Relaxed crystal structures

HfWO4 (P-1), relaxed in r2SCAN+U:
{"group": "P-1", "cell": {"a": 3.253, "b": 4.958, "c": 10.073, "alpha": 90.01, "beta": 91.69, "gamma": 90.6}, "sites": [["Hf", "2i", 0.2388, 0.0107, 0.3599], ["W", "2i", 0.242, 0.4919, 0.8643], ["O", "2i", 0.2328, 0.3166, 0.221], ["O", "2i", 0.251, 0.8132, 0.5447], ["O", "2i", 0.2561, 0.6858, 0.04], ["O", "2i", 0.2755, 0.1996, 0.7258]]}

WO2 (P21/c), relaxed in r2SCAN+U:
{"group": "P2_1/c", "cell": {"a": 5, "b": 4.817, "c": 5.657, "beta": 96.12}, "sites": [["W", "4e", 0.2327, 0.0117, 0.1266], ["O", "4e", 0.4048, 0.2884, 0.3672], ["O", "4e", 0.0994, 0.7607, 0.3637]]}

HfWO4 (P21), relaxed in r2SCAN+U:
{"group": "P2_1", "cell": {"a": 9.481, "b": 4.751, "c": 3.24, "beta": 89.18}, "sites": [["W", "2a", 0.8791, 0, 0.7432], ["Hf", "2a", 0.3714, -0.0017, 0.7533], ["O", "2a", 0.9746, 0.8119, 0.2606], ["O", "2a", 0.7839, 0.1888, 0.2309], ["O", "2a", 0.4702, 0.8049, 0.2503], ["O", "2a", 0.2726, 0.1979, 0.2571]]}

HfWO4 (Pmc21), relaxed in r2SCAN+U:
{"group": "Pmc2_1", "cell": {"a": 3.936, "b": 10.393, "c": 3.986}, "sites": [["Hf", "2a", 0, 0.1267, 0], ["W", "2b", 0.5, 0.3797, 0.0041], ["O", "2a", 0, 0.0773, 0.501], ["O", "2a", 0, 0.3373, 0.9713], ["O", "2b", 0.5, 0.1764, 0.0094], ["O", "2b", 0.5, 0.417, 0.4908]]}

HfW2O5 (Cmcm), relaxed in r2SCAN+U:
{"group": "Cmcm", "cell": {"a": 4.163, "b": 10.023, "c": 10.467}, "sites": [["Hf", "4c", 0, 0.1988, 0.25], ["W", "8f", 0, 0.1434, 0.5569], ["O", "4c", 0, 0.7563, 0.25], ["O", "8f", 0, 0.0523, 0.1235], ["O", "8f", 0, 0.3186, 0.0724]]}

HfW4O12 (P-1), relaxed in r2SCAN+U:
{"group": "P-1", "cell": {"a": 9.267, "b": 4.789, "c": 5.629, "alpha": 90.16, "beta": 122.01, "gamma": 90.66}, "sites": [["Hf", "1a", 0, 0, 0], ["W", "2i", 0.3295, -0.0067, -0.0096], ["W", "2i", 0.3245, 0.4925, 0.4992], ["O", "2i", 0.1243, 0.1806, 0.8281], ["O", "2i", 0.2364, 0.7944, 0.2012], ["O", "2i", 0.5692, 0.797, 0.2037], ["O", "2i", 0.1282, 0.3045, 0.3062], ["O", "2i", 0.2738, 0.7152, 0.7308], ["O", "2i", 0.4411, 0.3029, 0.3109]]}

HfW4O12 (P-1), relaxed in HSE06:
{"group": "P-1", "cell": {"a": 8.87, "b": 4.86, "c": 5.537, "alpha": 91.55, "beta": 119.58, "gamma": 89}, "sites": [["Hf", "1a", 0, 0, 0], ["W", "2i", 0.357, 0.0047, 0.016], ["W", "2i", 0.3106, 0.5005, 0.4862], ["O", "2i", 0.1333, 0.1546, 0.8254], ["O", "2i", 0.2466, 0.791, 0.2163], ["O", "2i", 0.5739, 0.7778, 0.2316], ["O", "2i", 0.1131, 0.3194, 0.2948], ["O", "2i", 0.2779, 0.7108, 0.7262], ["O", "2i", 0.4397, 0.3111, 0.314]]}
